Relaxed point defects in YSb3Te6 (R3m)

Each is one defect in a periodic cell, named by the atoms that it adds and removes. Nearby atoms may have rearranged, and its site needn't be the most stable one. Unless it was free, the lattice is the bulk crystal's, which may come from another functional.

One Te vacancy (Sb21Te41Y7, charge +2), relaxed in r2SCAN+rVV10:
69
Lattice="-8.606 -7.453 0 2.1515 -11.1795 0 0 -2.4843 20.6431" pbc="T T T"
Te -6.453 -18.617 -0.001
Te -4.299 -14.917 0.003
Te -6.452 -11.175 0.045
Te -2.158 -11.183 0.037
Te -4.302 -7.463 0.033
Te -2.151 -3.727 0.028
Y -6.441 -13.678 1.673
Y -2.153 -13.676 1.681
Y -4.297 -9.941 1.693
Y 0.013 -9.936 1.67
Y -6.455 -6.212 1.671
Y -2.128 -6.227 1.666
Y 0.003 -2.467 1.677
Te 0.02 -12.423 3.645
Te -4.274 -4.985 3.647
Te 0.022 -4.97 3.648
Te -6.433 -16.157 3.655
Te -4.28 -12.431 3.657
Te -6.431 -8.696 3.654
Te -2.131 -8.705 3.65
Sb -6.445 -18.636 5.716
Sb -4.299 -14.904 5.717
Sb -6.444 -11.185 5.714
Sb -2.143 -11.183 5.718
Sb -4.296 -7.456 5.713
Sb 0.005 -7.457 5.707
Sb -2.142 -3.729 5.718
Te -4.311 -17.387 7.366
Te -6.472 -13.666 7.361
Te -2.168 -13.661 7.37
Te -4.304 -9.942 7.366
Te -0.003 -9.927 7.367
Te -2.162 -6.206 7.361
Te 0 -2.485 7.368
Te -6.432 -16.17 10.316
Te -4.288 -12.434 10.273
Te 0.075 -12.437 10.303
Te -6.415 -8.689 10.297
Te -2.131 -8.673 10.329
Te -4.294 -4.994 10.326
Te 0.006 -4.967 10.31
Sb -4.341 -14.982 11.932
Sb -2.067 -11.178 11.901
Sb -6.475 -11.117 11.887
Sb -6.448 -18.637 12.074
Sb -0.061 -7.495 12.082
Sb -4.313 -7.384 12.086
Sb -2.077 -3.742 12.058
Te -4.296 -17.372 13.948
Te -0.025 -9.934 13.917
Te 0.006 -2.511 13.938
Te -2.152 -6.2 13.976
Te -6.454 -13.72 14.095
Te -2.097 -13.6 14.083
Te -4.325 -9.943 14.059
Sb -6.482 -15.93 15.932
Sb -0.179 -12.551 15.931
Sb -6.266 -8.81 15.874
Sb -2.197 -16.22 16.035
Sb -2.085 -8.692 16.028
Sb -0.039 -4.913 16.045
Sb -4.311 -12.428 16.109
Te -4.351 -14.901 17.708
Te -0.091 -14.9 17.69
Te -6.477 -11.151 17.692
Te -2.163 -11.198 17.697
Te -4.288 -7.501 17.668
Te -0.001 -7.381 17.695
Te 0.023 -9.944 20.639

One Te vacancy (Sb21Te41Y7, charge -2), relaxed in r2SCAN+rVV10:
69
Lattice="-8.606 -7.453 0 2.1515 -11.1795 0 0 -2.4843 20.6431" pbc="T T T"
Te -2.196 -11.167 0.025
Te -0.029 -7.456 0.015
Te -4.37 -7.408 0.025
Te -2.168 -3.72 0.015
Te -4.337 -14.903 0.05
Te 2.102 -11.035 0.087
Y -6.491 -13.596 1.636
Y -0.015 -2.413 1.646
Y -2.156 -13.674 1.676
Y -4.332 -9.901 1.706
Y -0.113 -9.911 1.745
Y -2.171 -6.24 1.682
Y -6.461 -6.182 1.759
Te -0.016 -4.867 3.513
Te -4.316 -12.445 3.567
Te -0.016 -12.408 3.595
Te -6.488 -8.658 3.572
Te -2.195 -8.693 3.623
Te -4.239 -4.99 3.569
Te -6.656 -15.935 3.807
Sb -6.547 -11.525 5.583
Sb -4.255 -7.513 5.742
Sb -6.554 -18.745 5.802
Sb -4.322 -15.001 5.818
Sb -2.125 -11.177 5.783
Sb -2.226 -3.863 5.769
Sb -7.116 -14.368 6.383
Te -4.337 -10.007 7.315
Te -2.173 -6.252 7.297
Te -0.009 -2.653 7.317
Te -4.351 -17.481 7.381
Te -2.247 -13.684 7.411
Te -0.032 -10.054 7.371
Te -6.443 -16.111 10.271
Te 0.018 -12.46 10.312
Te -4.328 -12.441 10.286
Te -6.435 -8.715 10.309
Te -2.133 -8.693 10.307
Te -4.302 -4.972 10.319
Te 0.051 -5.01 10.294
Sb -6.453 -18.635 11.995
Sb -4.316 -14.903 12.016
Sb -6.456 -11.194 12.023
Sb -2.155 -11.162 12.011
Sb -4.303 -7.436 12.032
Sb 0 -7.448 12.018
Sb -2.164 -3.709 12.023
Te -4.322 -17.39 13.958
Te -6.469 -13.661 13.966
Te -2.161 -13.667 13.961
Te -0.011 -9.951 13.958
Te -4.309 -9.94 13.962
Te -2.161 -6.218 13.967
Te -0.012 -2.469 13.952
Sb -2.159 -16.161 15.971
Sb -6.458 -16.149 15.982
Sb -4.316 -12.416 15.974
Sb -0.007 -12.43 15.965
Sb -6.466 -8.693 15.966
Sb -2.155 -8.698 15.954
Sb -0.01 -4.975 15.982
Te -2.19 -11.175 17.648
Te -4.339 -7.453 17.647
Te -6.486 -18.621 17.658
Te -4.331 -14.904 17.659
Te -0.034 -14.897 17.667
Te -6.505 -11.151 17.662
Te -0.04 -7.449 17.658
Te -6.482 -13.609 20.618

One Te vacancy (Sb21Te41Y7, charge -1, atomic moments summing to 0.7 μB), relaxed in r2SCAN+rVV10:
69
Lattice="-8.606 -7.453 0 2.1515 -11.1795 0 0 -2.4843 20.6431" pbc="T T T"
Te -4.334 -14.903 0.049
Te -2.194 -11.169 0.017
Te -0.018 -7.46 0.009
Te -4.364 -7.413 0.015
Te -2.168 -3.721 0.008
Te 2.107 -11.043 0.085
Y -6.487 -13.596 1.637
Y -0.017 -2.419 1.647
Y -2.152 -13.671 1.674
Y -4.332 -9.904 1.701
Y -0.11 -9.914 1.739
Y -2.164 -6.242 1.671
Y -6.454 -6.187 1.753
Te -0.019 -4.869 3.532
Te -4.317 -12.439 3.582
Te -0.019 -12.401 3.61
Te -6.494 -8.663 3.587
Te -2.194 -8.692 3.632
Te -4.23 -4.992 3.577
Te -6.65 -15.939 3.812
Sb -6.539 -11.528 5.604
Sb -4.239 -7.518 5.745
Sb -6.537 -18.744 5.809
Sb -4.301 -15.008 5.826
Sb -2.115 -11.18 5.789
Sb -2.211 -3.873 5.777
Sb -7.105 -14.401 6.389
Te -4.337 -10.015 7.318
Te -2.159 -6.267 7.304
Te 0.004 -2.65 7.33
Te -4.333 -17.483 7.388
Te -2.226 -13.693 7.42
Te -0.016 -10.046 7.393
Te -6.451 -16.11 10.263
Te -2.161 -16.144 10.309
Te -4.33 -12.432 10.286
Te 0.008 -12.444 10.297
Te -6.442 -8.708 10.302
Te -2.144 -8.686 10.298
Te 0.039 -4.999 10.275
Sb -6.459 -18.624 11.989
Sb -4.32 -14.897 12.012
Sb -6.464 -11.19 12.016
Sb -2.164 -11.163 12.007
Sb -4.309 -7.433 12.025
Sb -0.007 -7.446 12.006
Sb -2.167 -3.708 12.003
Te -0.022 -2.47 13.943
Te -4.327 -17.386 13.955
Te -6.475 -13.66 13.964
Te -2.167 -13.667 13.956
Te -4.316 -9.937 13.956
Te -0.014 -9.94 13.95
Te -2.164 -6.207 13.959
Sb -6.467 -16.151 15.981
Sb -2.166 -16.159 15.97
Sb -4.324 -12.421 15.974
Sb -0.011 -12.433 15.969
Sb -6.474 -8.694 15.97
Sb -2.16 -8.696 15.958
Sb -0.015 -4.971 15.981
Te -2.191 -11.17 17.646
Te -6.491 -18.622 17.662
Te -4.339 -14.902 17.662
Te -0.042 -14.897 17.668
Te -6.511 -11.15 17.666
Te -4.349 -7.452 17.654
Te -0.043 -7.444 17.662
Te -6.484 -13.612 20.613

One Te vacancy (Sb21Te41Y7, charge -3, atomic moments summing to 0.5 μB), loosely relaxed in r2SCAN+rVV10:
69
Lattice="-8.606 -7.453 0 2.1515 -11.1795 0 0 -2.4843 20.6431" pbc="T T T"
Te -4.337 -14.921 0.003
Te -2.17 -11.198 0.001
Te -4.322 -7.453 0
Te -0.03 -7.469 0.006
Te -2.188 -3.747 0.008
Y -6.483 -13.7 1.715
Y -2.188 -13.681 1.667
Y -4.319 -9.937 1.677
Y -0.014 -9.94 1.695
Y -6.508 -6.24 1.689
Y -2.157 -6.23 1.709
Y 0.007 -2.536 1.682
Te -6.461 -8.709 3.543
Te -6.467 -16.185 3.602
Te -4.315 -12.456 3.596
Te -0.007 -12.431 3.585
Te -2.18 -8.729 3.59
Te -4.284 -4.978 3.584
Te 0.013 -4.983 3.603
Sb -6.526 -18.6 5.688
Sb -2.051 -11.126 5.701
Sb -4.249 -7.405 5.677
Sb -2.136 -3.869 5.711
Sb -4.413 -14.802 5.889
Sb -6.415 -11.318 5.883
Te -4.362 -17.408 7.332
Te -2.149 -13.66 7.33
Te -4.254 -9.884 7.332
Te 0.009 -9.918 7.263
Te -2.161 -6.255 7.273
Te -0.033 -2.522 7.328
Sb -6.359 -13.583 7.698
Te -4.444 -12.505 10.072
Te -6.489 -16.212 10.288
Te -0.026 -12.456 10.295
Te -6.478 -8.722 10.287
Te -2.152 -8.72 10.291
Te -4.33 -4.993 10.286
Te -0.073 -4.986 10.298
Sb -4.358 -14.941 11.939
Sb -2.201 -11.193 11.944
Sb -6.497 -18.665 12.011
Sb -6.516 -11.207 11.954
Sb -4.341 -7.463 12.015
Sb -0.044 -7.457 12.022
Sb -2.226 -3.711 12.026
Te -4.354 -17.387 13.92
Te -6.495 -13.682 13.947
Te -4.347 -9.956 13.935
Te -0.074 -9.979 13.923
Te -0.03 -2.517 13.937
Te -2.214 -13.674 13.958
Te -2.191 -6.232 13.951
Sb -4.342 -12.444 15.949
Sb -2.217 -8.715 15.947
Sb -6.522 -16.173 15.952
Sb -2.204 -16.157 15.963
Sb -0.061 -12.461 15.964
Sb -6.498 -8.722 15.977
Sb -0.03 -4.996 15.959
Te -6.53 -18.647 17.645
Te -4.379 -14.918 17.642
Te -0.07 -14.929 17.648
Te -2.217 -11.188 17.647
Te -0.08 -7.466 17.645
Te -6.52 -11.179 17.658
Te -4.377 -7.458 17.652
Te -6.477 -13.708 20.636
Te 2.111 -13.684 20.631

One Y vacancy (Sb21Te42Y6, charge -3), relaxed in r2SCAN+rVV10:
69
Lattice="-8.606 -7.453 0 2.1515 -11.1795 0 0 -2.4843 20.6431" pbc="T T T"
Te -6.462 -11.276 0.034
Te 0.043 -7.422 0.008
Te -4.42 -14.848 0.074
Y -2.225 -13.699 1.602
Y -4.374 -9.973 1.591
Y -0.006 -9.869 1.591
Y -2.096 -6.252 1.592
Y -6.469 -6.14 1.601
Y 0.058 -2.522 1.595
Te 0.018 -12.425 3.548
Te -6.464 -16.175 3.624
Te -4.266 -12.415 3.637
Te -6.43 -8.692 3.56
Te -2.147 -8.707 3.564
Te -4.284 -4.994 3.562
Te 0.027 -4.969 3.608
Sb -6.507 -18.475 5.538
Sb -2.268 -11.297 5.546
Sb -1.988 -3.779 5.507
Sb -4.274 -14.882 5.65
Sb -6.504 -11.15 5.658
Sb -4.308 -7.457 5.661
Sb 0.002 -7.498 5.657
Te -4.313 -17.383 7.277
Te -6.469 -13.65 7.284
Te -2.196 -13.653 7.277
Te -4.327 -9.935 7.288
Te 0.043 -9.908 7.297
Te -2.168 -6.209 7.278
Te -0.037 -2.523 7.279
Te -6.412 -16.146 10.385
Te -4.282 -12.419 10.38
Te 0.028 -12.427 10.368
Te -6.434 -8.699 10.376
Te -2.117 -8.707 10.368
Te -4.273 -4.965 10.377
Te 0.031 -4.981 10.382
Sb -6.464 -18.621 12.103
Sb -4.299 -14.916 12.103
Sb -6.436 -11.167 12.095
Sb -2.156 -11.168 12.09
Sb -4.291 -7.459 12.087
Sb 0.018 -7.424 12.111
Sb -2.148 -3.716 12.097
Te -4.296 -17.391 14.017
Te -6.449 -13.663 14.025
Te -2.143 -13.661 14.036
Te -4.295 -9.93 14.018
Te 0 -9.933 14.031
Te -2.145 -6.218 14.026
Te 0.006 -2.477 14.031
Sb -6.452 -16.163 16.045
Sb 0.014 -12.415 16.04
Sb -2.168 -16.149 16.051
Sb -4.274 -12.424 16.087
Sb -6.46 -8.72 16.089
Sb -2.163 -8.688 16.092
Sb 0.014 -4.99 16.052
Te -4.33 -14.9 17.749
Te -0.02 -14.899 17.709
Te -6.472 -18.62 17.751
Te -6.469 -11.2 17.772
Te -2.151 -11.163 17.774
Te -4.354 -7.428 17.774
Te -0.016 -7.446 17.751
Te -2.168 -13.673 20.632
Te 2.137 -13.658 20.625
Te -4.32 -9.931 20.632
Te -2.161 -6.208 20.635

One Y vacancy (Sb21Te42Y6, charge -2, atomic moments summing to 0.6 μB), relaxed in r2SCAN+rVV10:
69
Lattice="-8.606 -7.453 0 2.1515 -11.1795 0 0 -2.4843 20.6431" pbc="T T T"
Te -6.446 -11.302 0.042
Te -4.465 -14.843 0.072
Y -2.228 -13.69 1.624
Y -4.364 -9.968 1.603
Y 0.001 -9.907 1.615
Y -6.475 -6.167 1.62
Y -2.092 -6.24 1.616
Y 0.059 -2.54 1.602
Te 0.011 -12.433 3.549
Te -6.464 -16.162 3.618
Te -4.282 -12.413 3.639
Te -6.437 -8.697 3.562
Te -2.145 -8.705 3.56
Te -4.292 -4.992 3.564
Te 0.027 -4.973 3.612
Sb -6.501 -18.467 5.539
Sb -2.273 -11.301 5.546
Sb -1.994 -3.782 5.521
Sb -4.275 -14.882 5.66
Sb -6.501 -11.153 5.674
Sb -4.305 -7.461 5.67
Sb 0.004 -7.507 5.662
Te -4.315 -17.386 7.28
Te -6.473 -13.654 7.289
Te -2.196 -13.652 7.279
Te -4.322 -9.937 7.295
Te 0.046 -9.914 7.299
Te -2.166 -6.213 7.281
Te -0.038 -2.52 7.282
Te -6.415 -16.133 10.383
Te -4.288 -12.417 10.371
Te 0.026 -12.42 10.36
Te -6.433 -8.692 10.368
Te -2.114 -8.703 10.359
Te -4.279 -4.963 10.372
Te 0.029 -4.968 10.378
Sb -6.461 -18.618 12.097
Sb -4.294 -14.904 12.101
Sb -6.431 -11.16 12.087
Sb -2.155 -11.168 12.077
Sb -4.291 -7.456 12.082
Sb 0.01 -7.428 12.09
Sb -2.147 -3.712 12.091
Te -4.298 -17.394 14.015
Te -2.146 -13.656 14.036
Te -6.442 -13.647 14.031
Te -4.296 -9.923 14.018
Te 0 -9.922 14.024
Te -2.146 -6.207 14.029
Te 0 -2.473 14.025
Sb -6.448 -16.161 16.026
Sb -2.165 -16.145 16.039
Sb 0.017 -12.416 16.034
Sb 0.011 -4.986 16.046
Sb -4.28 -12.427 16.099
Sb -6.456 -8.725 16.084
Sb -2.158 -8.692 16.092
Te -6.463 -18.623 17.725
Te -4.329 -14.896 17.732
Te -0.019 -14.894 17.702
Te -0.018 -7.44 17.734
Te -6.465 -11.213 17.774
Te -2.118 -11.139 17.792
Te -4.361 -7.426 17.766
Te -2.167 -13.674 20.634
Te -4.311 -9.922 20.638
Te 0.065 -9.931 20.634
Te -2.18 -6.211 20.641
Te -0.012 -2.495 20.631

One Sb vacancy (Sb20Te42Y7, charge -3), relaxed in r2SCAN+rVV10:
69
Lattice="-8.606 -7.453 0 2.1515 -11.1795 0 0 -2.4843 20.6431" pbc="T T T"
Te -4.287 -14.924 0.022
Te -6.475 -11.173 0.027
Te -2.144 -11.155 0.027
Te -0.006 -7.462 0.04
Te -4.31 -7.446 0.036
Te -2.151 -3.726 0.04
Te 2.145 -11.171 0.05
Y -6.424 -13.689 1.708
Y -2.139 -13.628 1.71
Y -4.332 -9.944 1.711
Y 0.013 -9.944 1.746
Y -6.459 -6.221 1.736
Y -2.148 -6.213 1.696
Y -0.001 -2.471 1.734
Te -6.425 -16.131 3.633
Te -4.286 -12.417 3.588
Te -0.004 -12.431 3.635
Te -6.435 -8.72 3.63
Te -2.119 -8.684 3.627
Te -4.291 -4.986 3.625
Te 0.013 -4.961 3.617
Sb -4.289 -14.992 5.748
Sb -2.068 -11.131 5.745
Sb -6.526 -11.14 5.752
Sb 0 -7.571 5.773
Sb -4.403 -7.383 5.765
Sb -2.045 -3.675 5.775
Te -4.328 -17.361 7.322
Te -0.01 -9.951 7.336
Te -2.184 -6.218 7.347
Te 0.013 -2.479 7.328
Te -6.451 -13.707 7.356
Te -2.106 -13.613 7.36
Te -4.36 -9.918 7.354
Te -6.429 -16.163 10.313
Te -4.277 -12.428 10.308
Te 0.035 -12.419 10.315
Te -6.442 -8.694 10.308
Te -2.145 -8.692 10.313
Te -4.262 -4.961 10.312
Te 0.018 -4.997 10.314
Sb -6.455 -18.629 12.03
Sb -4.297 -14.902 12.019
Sb -6.463 -11.176 12.016
Sb -2.147 -11.164 12.02
Sb -4.294 -7.453 12.017
Sb 0.001 -7.437 12.016
Sb -2.167 -3.729 12.019
Te -4.301 -17.383 13.97
Te -6.456 -13.661 13.96
Te -2.154 -13.656 13.961
Te -4.313 -9.929 13.958
Te 0 -9.941 13.967
Te -2.157 -6.205 13.966
Te 0.005 -2.485 13.975
Sb -6.455 -16.151 15.97
Sb -2.152 -16.152 15.963
Sb -4.309 -12.425 15.979
Sb 0.001 -12.415 15.968
Sb -6.464 -8.701 15.965
Sb -2.158 -8.699 15.976
Sb -0.008 -4.973 15.982
Te -6.487 -18.62 17.664
Te -4.334 -14.888 17.664
Te -0.028 -14.892 17.661
Te -6.485 -11.165 17.664
Te -2.182 -11.167 17.661
Te -0.032 -7.452 17.662
Te -4.327 -7.443 17.655

One interstitial Te atom (Sb21Te43Y7, charge -2), loosely relaxed in r2SCAN+rVV10:
71
Lattice="-8.606 -7.453 0 2.1515 -11.1795 0 0 -2.4843 20.6431" pbc="T T T"
Te -6.451 -11.167 0.137
Te -4.307 -7.416 0.125
Te -0.004 -7.425 0.137
Te -6.422 -18.612 0.165
Te -2.115 -11.174 0.187
Te -2.138 -3.654 0.29
Te -4.293 -14.837 0.435
Y -4.29 -9.914 1.779
Y 0.027 -9.912 1.8
Y -2.154 -6.205 1.814
Y 0.053 -2.447 1.835
Y -6.52 -13.607 1.861
Y -2.113 -13.593 1.937
Y -6.438 -6.234 1.862
Te -2.133 -8.686 3.747
Te -6.448 -16.143 3.772
Te -4.315 -12.373 3.796
Te 0.061 -12.388 3.793
Te -6.412 -8.705 3.782
Te -4.275 -4.977 3.795
Te -0.003 -4.947 3.794
Sb -6.46 -18.602 5.875
Sb -4.315 -14.894 5.859
Sb -6.456 -11.153 5.883
Sb -2.159 -11.145 5.853
Sb -4.292 -7.433 5.868
Sb 0.007 -7.444 5.858
Sb -2.159 -3.708 5.872
Te -4.317 -17.368 7.515
Te -6.479 -13.652 7.502
Te -2.19 -13.631 7.483
Te -4.318 -9.914 7.514
Te -0.022 -9.916 7.507
Te -2.167 -6.193 7.504
Te -0.032 -2.454 7.516
Te -6.516 -16.192 10.09
Te -2.181 -16.142 10.083
Te -0.056 -12.449 10.126
Te -6.416 -8.771 10.142
Te -4.326 -12.438 10.188
Te -2.142 -8.741 10.161
Te -0.008 -4.979 10.192
Sb -6.447 -18.653 11.764
Sb -4.387 -14.972 11.806
Sb -2.236 -3.767 11.812
Sb -6.435 -11.309 11.92
Sb -2.097 -11.136 11.909
Sb -0.091 -7.487 11.882
Sb -4.451 -7.424 11.892
Te -4.381 -17.437 13.658
Te -2.356 -13.788 13.702
Te 0.111 -9.977 13.68
Te -2.197 -6.17 13.726
Te -0.115 -2.561 13.733
Te -6.497 -13.754 13.781
Te -4.347 -9.786 13.773
Sb -0.244 -12.563 15.572
Sb -2.003 -8.752 15.621
Sb -4.384 -12.27 15.669
Sb -0.006 -5.031 15.734
Sb -6.876 -8.716 15.821
Sb -2.241 -16.155 16
Sb -6.091 -16.27 16.553
Te -2.266 -11.107 17.338
Te -0.012 -14.799 17.374
Te 1.588 -11.558 17.465
Te -6.545 -11.14 17.461
Te 0.058 -7.561 17.546
Te -4.024 -14.339 17.596
Te -3.133 -7.24 17.712
Te -3.995 -17.812 17.813

One interstitial Te atom (Sb21Te43Y7, charge -1, atomic moments summing to 0.5 μB), loosely relaxed in r2SCAN+rVV10:
71
Lattice="-8.606 -7.453 0 2.1515 -11.1795 0 0 -2.4843 20.6431" pbc="T T T"
Te -6.456 -11.159 0.13
Te -4.307 -7.408 0.11
Te -0.011 -7.418 0.123
Te -6.428 -18.611 0.155
Te -2.119 -11.168 0.169
Te -2.128 -3.647 0.297
Te -4.301 -14.823 0.376
Y -6.516 -13.608 1.843
Y -4.291 -9.907 1.766
Y 0.022 -9.906 1.788
Y -6.44 -6.215 1.835
Y -2.156 -6.204 1.809
Y 0.059 -2.435 1.837
Y -2.126 -13.591 1.914
Te -2.136 -8.686 3.746
Te -6.451 -16.138 3.766
Te -4.317 -12.371 3.79
Te 0.049 -12.385 3.788
Te -6.409 -8.69 3.776
Te -4.284 -4.97 3.787
Te -0.002 -4.942 3.787
Sb -4.312 -14.891 5.843
Sb -2.16 -11.148 5.838
Sb 0.009 -7.437 5.837
Sb -6.46 -18.605 5.853
Sb -6.454 -11.152 5.866
Sb -4.296 -7.43 5.851
Sb -2.159 -3.706 5.853
Te -4.32 -17.369 7.494
Te -6.477 -13.647 7.483
Te -2.188 -13.634 7.471
Te -4.321 -9.909 7.497
Te -0.022 -9.913 7.481
Te -2.168 -6.19 7.486
Te -0.036 -2.453 7.496
Te -6.517 -16.175 10.13
Te -4.346 -4.986 10.095
Te -4.327 -12.437 10.203
Te -0.06 -12.435 10.156
Te -6.438 -8.775 10.159
Te -2.16 -8.733 10.202
Te -0.017 -4.984 10.202
Sb -6.45 -18.655 11.802
Sb -4.378 -14.983 11.808
Sb -2.245 -3.763 11.812
Sb -6.46 -11.302 11.926
Sb -2.123 -11.137 11.926
Sb -0.077 -7.477 11.911
Sb -4.435 -7.441 11.898
Te -4.376 -17.427 13.705
Te 0.094 -9.954 13.721
Te -0.156 -2.569 13.714
Te -2.33 -13.77 13.759
Te -6.494 -13.747 13.816
Te -4.366 -9.826 13.798
Te -2.216 -6.179 13.752
Sb -0.244 -12.502 15.628
Sb -2.035 -8.762 15.622
Sb -4.39 -12.293 15.746
Sb -0.016 -5.021 15.724
Sb -6.859 -8.792 15.767
Sb -2.163 -16.087 15.934
Sb -6.072 -16.301 16.458
Te -0.011 -14.758 17.407
Te -2.266 -11.109 17.396
Te 1.668 -11.538 17.521
Te -6.56 -11.157 17.488
Te 0.043 -7.546 17.491
Te -4.086 -14.433 17.635
Te -3.859 -17.99 17.737
Te -3.111 -7.184 17.762

One interstitial Y atom (Sb21Te42Y8, charge +3), loosely relaxed in r2SCAN+rVV10:
71
Lattice="-8.606 -7.453 0 2.1515 -11.1795 0 0 -2.4843 20.6431" pbc="T T T"
Te -6.438 -18.62 0.075
Te -6.482 -11.18 0.076
Te -4.293 -7.476 0.076
Te 0.002 -7.45 0.087
Te -4.287 -14.881 0.19
Te -2.142 -11.209 0.187
Te -2.181 -3.723 0.184
Y -6.516 -13.617 1.787
Y -4.361 -9.931 1.768
Y 0.081 -9.91 1.778
Y -6.425 -6.273 1.767
Y -2.156 -6.293 1.783
Y 0.044 -2.439 1.773
Y -2.143 -13.669 2.054
Te -6.395 -16.144 3.706
Te -6.434 -8.701 3.736
Te -2.141 -8.741 3.704
Te -0.011 -4.95 3.713
Te -4.335 -12.398 3.76
Te 0.071 -12.391 3.755
Te -4.275 -5.034 3.755
Sb -6.43 -18.616 5.839
Sb -4.296 -14.911 5.822
Sb -6.471 -11.177 5.831
Sb -2.148 -11.177 5.827
Sb -4.283 -7.479 5.833
Sb 0.015 -7.455 5.774
Sb -2.144 -3.722 5.83
Te -6.479 -13.668 7.441
Te -0.008 -9.913 7.445
Te -2.145 -6.219 7.441
Te -4.298 -17.385 7.471
Te -2.166 -13.655 7.459
Te -4.321 -9.945 7.469
Te -0.02 -2.472 7.468
Te -6.416 -16.158 10.261
Te -4.293 -12.416 10.287
Te 0.015 -12.419 10.266
Te -6.442 -8.715 10.281
Te -2.126 -8.696 10.261
Te -4.26 -4.976 10.255
Te 0.025 -4.967 10.278
Sb -6.452 -18.674 11.93
Sb -2.196 -11.143 11.936
Sb -4.298 -7.438 11.946
Sb 0.054 -7.42 11.913
Sb -2.169 -3.716 11.945
Sb -4.292 -14.907 11.953
Sb -6.459 -11.174 12.03
Te -4.321 -17.401 13.885
Te -6.422 -13.68 13.892
Te -2.156 -13.635 13.891
Te -4.306 -9.906 13.904
Te 0.008 -9.93 13.915
Te -2.128 -6.218 13.888
Te -0.03 -2.49 13.901
Sb -2.153 -16.155 15.593
Sb -6.515 -16.226 15.875
Sb -4.282 -12.281 15.869
Sb -0.048 -12.321 15.854
Sb -6.609 -8.759 15.856
Sb -2.055 -8.7 15.864
Sb 0.105 -5.064 15.853
Te -4.439 -14.81 17.504
Te 0.1 -14.846 17.468
Te -4.349 -7.575 17.472
Te -6.52 -18.629 17.602
Te -6.485 -11.172 17.584
Te -2.167 -11.137 17.598
Te 0.003 -7.465 17.601
Y -2.157 -16.147 19.021

One interstitial Sb atom (Sb22Te42Y7, charge +5), relaxed in r2SCAN+rVV10:
71
Lattice="-8.606 -7.453 0 2.1515 -11.1795 0 0 -2.4843 20.6431" pbc="T T T"
Te -6.434 -11.24 0.018
Te -2.103 -11.176 0.001
Te -4.329 -7.465 0.009
Te -8.571 -7.449 0.003
Te -0.019 -7.456 0.161
Te -4.332 -14.942 0.331
Y 0.012 -2.511 1.636
Y -2 -13.582 1.737
Y -4.262 -9.966 1.661
Y 0.051 -10.042 1.749
Y -2.289 -6.154 1.722
Y -6.448 -6.413 1.803
Y -6.514 -13.54 1.886
Te -2.096 -8.693 3.607
Te -4.33 -4.937 3.648
Te -6.411 -16.152 3.669
Te 0.082 -12.452 3.695
Te -4.241 -12.44 3.65
Te -6.43 -8.806 3.689
Te -0.089 -4.96 3.658
Sb -6.405 -18.644 5.745
Sb -2.115 -11.167 5.73
Sb -4.281 -7.472 5.708
Sb 0.013 -7.482 5.721
Sb -4.293 -14.9 5.768
Sb -6.441 -11.215 5.758
Sb -2.161 -3.736 5.792
Te -4.274 -17.409 7.376
Te -6.472 -13.692 7.397
Te -2.166 -13.625 7.406
Te -4.31 -9.934 7.352
Te 0.003 -9.943 7.372
Te -2.157 -6.242 7.374
Te 0.005 -2.493 7.384
Te -4.292 -12.401 10.223
Te -6.372 -16.167 10.254
Te 0.08 -12.43 10.278
Te -6.403 -8.706 10.283
Te -2.12 -8.715 10.27
Te -4.224 -4.955 10.271
Te 0.015 -4.957 10.264
Sb -2.116 -11.21 11.817
Sb -4.301 -14.952 11.9
Sb -6.483 -11.15 11.866
Sb 0.033 -7.518 11.924
Sb -6.383 -18.646 12.02
Sb -4.271 -7.34 11.97
Sb -2.066 -3.711 11.999
Te 0.043 -9.966 13.841
Te -4.261 -17.33 13.878
Te -2.113 -6.215 13.912
Te 0.031 -2.42 13.903
Te -6.471 -13.695 13.966
Te -2.103 -13.629 14.008
Te -4.278 -9.921 13.982
Sb -6.581 -15.98 15.769
Sb -4.33 -12.29 15.77
Sb -6.245 -8.785 15.806
Sb -1.932 -8.704 15.809
Sb -2.052 -16.184 15.867
Sb -0.145 -12.547 15.911
Sb 0.005 -4.848 15.949
Te -2.244 -11.207 17.523
Te -4.063 -7.547 17.527
Te -4.345 -14.953 17.593
Te -0.035 -14.885 17.636
Te -6.442 -11.126 17.586
Te -0.005 -7.292 17.56
Sb -4.735 -17.72 18.243
Te 1.087 -10.643 18.177
Te -2.174 -6.22 20.62
